Relaxed crystal structures

Be3As4Se (P-4m2), relaxed in r2SCAN:
{"group": "P-4m2", "cell": {"a": 3.779, "c": 10.347}, "sites": [["Se", "1a", 0, 0, 0], ["Be", "1d", 0, 0, 0.5], ["As", "2f", 0.5, 0.5, 0.2351], ["As", "2g", 0, 0.5, 0.3872], ["Be", "2g", 0, 0.5, 0.8771]]}

Be2AsP3 (Imm2), relaxed in r2SCAN:
{"group": "Imm2", "cell": {"a": 3.62, "b": 3.613, "c": 15.087}, "sites": [["Be", "2a", 0, 0, 0], ["P", "2b", 0, 0.5, 0.5748], ["P", "2a", 0, 0, 0.6671], ["Be", "2b", 0, 0.5, 0.2432], ["P", "2a", 0, 0, 0.3187], ["As", "2b", 0, 0.5, 0.9176]]}

Zn2InAsN4 (I-42m), relaxed in r2SCAN:
{"group": "I-42m", "cell": {"a": 4.677, "c": 9.003}, "sites": [["As", "2a", 0, 0, 0], ["In", "2b", 0, 0, 0.5], ["Zn", "4d", 0, 0.5, 0.25], ["N", "8i", 0.2184, 0.2184, 0.1211]]}

Zn2GaAsN4 (I-42m), relaxed in r2SCAN:
{"group": "I-42m", "cell": {"a": 4.437, "c": 9.218}, "sites": [["As", "2a", 0, 0, 0], ["Ga", "2b", 0, 0, 0.5], ["Zn", "4d", 0, 0.5, 0.25], ["N", "8i", 0.2356, 0.2356, 0.1137]]}

Zn3AsON3 (Cm), relaxed in r2SCAN:
{"group": "Cm", "cell": {"a": 6.477, "b": 6.4, "c": 5.534, "beta": 125.96}, "sites": [["As", "2a", 0, 0, 0], ["Zn", "2a", 0.5188, 0, -0.0037], ["Zn", "4b", 0.5191, 0.2602, 0.5176], ["O", "2a", 0.3449, 0, 0.2349], ["N", "2a", 0.9042, 0, 0.242], ["N", "4b", 0.897, 0.2287, 0.7746]]}

Zn2InAsN4 (I-4), relaxed in r2SCAN:
{"group": "I-4", "cell": {"a": 4.636, "c": 9.215}, "sites": [["Zn", "2a", 0, 0, 0], ["Zn", "2c", 0, 0.5, 0.25], ["In", "2b", 0, 0, 0.5], ["As", "2d", 0, 0.5, 0.75], ["N", "8g", 0.2366, 0.2835, 0.6377]]}

Zn2InAsN4 (Pmn21), relaxed in r2SCAN:
{"group": "Pmn2_1", "cell": {"a": 6.562, "b": 5.641, "c": 5.334}, "sites": [["Zn", "4b", 0.2514, 0.3308, 0.992], ["In", "2a", 0, 0.8405, -0.009], ["As", "2a", 0, 0.1781, 0.4941], ["N", "4b", 0.2216, 0.3298, 0.3733], ["N", "2a", 0, 0.8705, 0.3958], ["N", "2a", 0, 0.1907, 0.8313]]}

Zn2InAsN4 (Pc), relaxed in r2SCAN:
{"group": "Pn", "cell": {"a": 6.532, "b": 5.684, "c": 5.339, "beta": 89.96}, "sites": [["As", "2a", 0, 0.1695, 0.5], ["Zn", "2a", -0.0011, 0.8467, -0.0017], ["In", "2a", 0.2522, 0.3327, -0.0012], ["Zn", "2a", 0.7478, 0.3212, -0.0003], ["N", "2a", 0.2287, 0.3281, 0.4029], ["N", "2a", 0.7704, 0.3094, 0.3807], ["N", "2a", 0.0082, 0.8741, 0.3794], ["N", "2a", 0.9912, 0.1702, 0.8365]]}
